Relaxed surfaces of ScTiO (P4/nmm)

Miller indices refer to the conventional cell with roughly a = 3.2 Å, c = 8.0 Å. A slab's termination, or an adsorbate's site, needn't be the most stable one. Unless it was free, the lattice is the bulk crystal's, which may come from another functional.

A (001) slab (8 O, 8 Sc and 8 Ti atoms), relaxed in r2SCAN:
24
Lattice="4.4692 0 0 0 4.5597 0 0 0 28.6051" pbc="T T F"
O 1.117 0 7.456
O 3.352 2.28 7.456
Sc 3.352 0 7.703
Sc 1.117 2.28 7.703
Ti 1.117 0 9.648
Ti 3.352 2.28 9.648
Ti 3.352 0 11.105
Ti 1.117 2.28 11.105
Sc 1.117 0 13.114
Sc 3.352 2.28 13.114
O 3.352 0 13.296
O 1.117 2.28 13.296
O 1.117 0 15.309
O 3.352 2.28 15.309
Sc 3.352 0 15.491
Sc 1.117 2.28 15.491
Ti 1.117 0 17.5
Ti 3.352 2.28 17.5
Ti 3.352 0 18.958
Ti 1.117 2.28 18.958
Sc 1.117 0 20.902
Sc 3.352 2.28 20.902
O 3.352 0 21.149
O 1.117 2.28 21.149

A (001) slab with F added as an adsorbate (1 F, 16 O, 16 Sc and 16 Ti atoms, net moment 0.3 μB), relaxed in r2SCAN with the first 24 atoms held:
49
Lattice="4.4692 4.5597 0 -4.4692 4.5597 0 0 0 28.6051" pbc="T T F"
O -1.117 2.28 6.206
O -3.352 4.56 6.206
O 1.117 4.56 6.206
O -1.117 6.839 6.206
Sc 1.117 2.28 6.453
Sc -1.117 4.56 6.453
Sc 3.352 4.56 6.453
Sc 1.117 6.839 6.453
Ti -1.117 2.28 8.398
Ti -3.352 4.56 8.398
Ti 1.117 4.56 8.398
Ti -1.117 6.839 8.398
Ti 1.117 2.28 9.855
Ti -1.117 4.56 9.855
Ti 3.352 4.56 9.855
Ti 1.117 6.839 9.855
Sc -1.117 2.28 11.864
Sc -3.352 4.56 11.864
Sc 1.117 4.56 11.864
Sc -1.117 6.839 11.864
O 1.117 2.28 12.046
O -1.117 4.56 12.046
O 3.352 4.56 12.046
O 1.117 6.839 12.046
O -3.352 4.56 14.022
O -1.117 2.28 14.063
O 1.117 4.56 14.09
O -1.117 6.839 14.063
Sc 1.117 2.298 14.243
Sc -1.102 4.56 14.243
Sc 3.337 4.56 14.243
Sc 1.117 6.822 14.243
Ti -3.352 4.56 16.128
Ti -1.117 2.28 16.269
Ti 1.117 4.56 16.343
Ti -1.117 6.839 16.269
Ti 1.117 2.18 17.717
Ti -1.236 4.56 17.719
Ti 3.471 4.56 17.719
Ti 1.117 6.94 17.717
Sc 1.117 4.56 19.595
Sc -1.117 2.28 19.682
Sc -1.117 6.839 19.682
O -1.094 4.56 19.838
O 3.329 4.56 19.838
O 1.117 2.299 19.851
O 1.117 6.82 19.851
Sc -3.352 4.56 20.085
F -3.352 4.56 21.964

A (001) slab with F added as an adsorbate (1 F, 16 O, 16 Sc and 16 Ti atoms), relaxed in r2SCAN with the first 24 atoms held:
49
Lattice="4.4692 4.5597 0 -4.4692 4.5597 0 0 0 28.6051" pbc="T T F"
O -1.117 2.28 6.206
O -3.352 4.56 6.206
O 1.117 4.56 6.206
O -1.117 6.839 6.206
Sc 1.117 2.28 6.453
Sc -1.117 4.56 6.453
Sc 3.352 4.56 6.453
Sc 1.117 6.839 6.453
Ti -1.117 2.28 8.398
Ti -3.352 4.56 8.398
Ti 1.117 4.56 8.398
Ti -1.117 6.839 8.398
Ti 1.117 2.28 9.855
Ti -1.117 4.56 9.855
Ti 3.352 4.56 9.855
Ti 1.117 6.839 9.855
Sc -1.117 2.28 11.864
Sc -3.352 4.56 11.864
Sc 1.117 4.56 11.864
Sc -1.117 6.839 11.864
O 1.117 2.28 12.046
O -1.117 4.56 12.046
O 3.352 4.56 12.046
O 1.117 6.839 12.046
O -1.106 2.274 14.048
O -3.363 4.566 14.048
O 1.106 4.557 14.073
O -1.106 6.843 14.073
Sc 1.12 2.284 14.25
Sc -1.11 4.564 14.236
Sc 3.35 4.556 14.249
Sc 1.11 6.835 14.236
Ti -1.246 2.297 16.206
Ti -3.223 4.543 16.205
Ti 1.183 4.555 16.287
Ti -1.182 6.846 16.287
Ti 0.967 2.219 17.703
Ti -1.058 4.525 17.744
Ti 3.503 4.621 17.703
Ti 1.058 6.875 17.744
Sc 1.105 4.547 19.612
Sc -1.104 6.853 19.612
O 1.257 2.401 19.721
O 3.212 4.44 19.722
O -1.166 4.512 19.926
O 1.165 6.888 19.927
Sc -1.068 2.21 19.954
Sc -3.401 4.631 19.956
F 0.001 1.141 21.457

A (001) slab (16 O, 16 Sc and 16 Ti atoms), relaxed in r2SCAN with the first 24 atoms held:
48
Lattice="4.4692 4.5597 0 -4.4692 4.5597 0 0 0 28.6051" pbc="T T F"
O -1.117 2.28 6.206
O -3.352 4.56 6.206
O 1.117 4.56 6.206
O -1.117 6.839 6.206
Sc 1.117 2.28 6.453
Sc -1.117 4.56 6.453
Sc 3.352 4.56 6.453
Sc 1.117 6.839 6.453
Ti -1.117 2.28 8.398
Ti -3.352 4.56 8.398
Ti 1.117 4.56 8.398
Ti -1.117 6.839 8.398
Ti 1.117 2.28 9.855
Ti -1.117 4.56 9.855
Ti 3.352 4.56 9.855
Ti 1.117 6.839 9.855
Sc -1.117 2.28 11.864
Sc -3.352 4.56 11.864
Sc 1.117 4.56 11.864
Sc -1.117 6.839 11.864
O 1.117 2.28 12.046
O -1.117 4.56 12.046
O 3.352 4.56 12.046
O 1.117 6.839 12.046
O -1.117 2.28 14.06
O -3.352 4.56 14.061
O 1.117 4.56 14.059
O -1.117 6.839 14.06
Sc 1.117 2.279 14.242
Sc -1.118 4.56 14.242
Sc 3.352 4.56 14.242
Sc 1.117 6.84 14.242
Ti 1.117 4.56 16.248
Ti -1.117 2.28 16.252
Ti -3.352 4.56 16.253
Ti -1.117 6.839 16.252
Ti 1.117 2.282 17.709
Ti -1.113 4.56 17.709
Ti 3.348 4.56 17.709
Ti 1.117 6.837 17.709
Sc -1.117 2.28 19.65
Sc -3.352 4.56 19.655
Sc 1.117 4.56 19.655
Sc -1.117 6.839 19.65
O 1.117 2.276 19.899
O -1.118 4.56 19.899
O 3.353 4.56 19.899
O 1.117 6.843 19.899
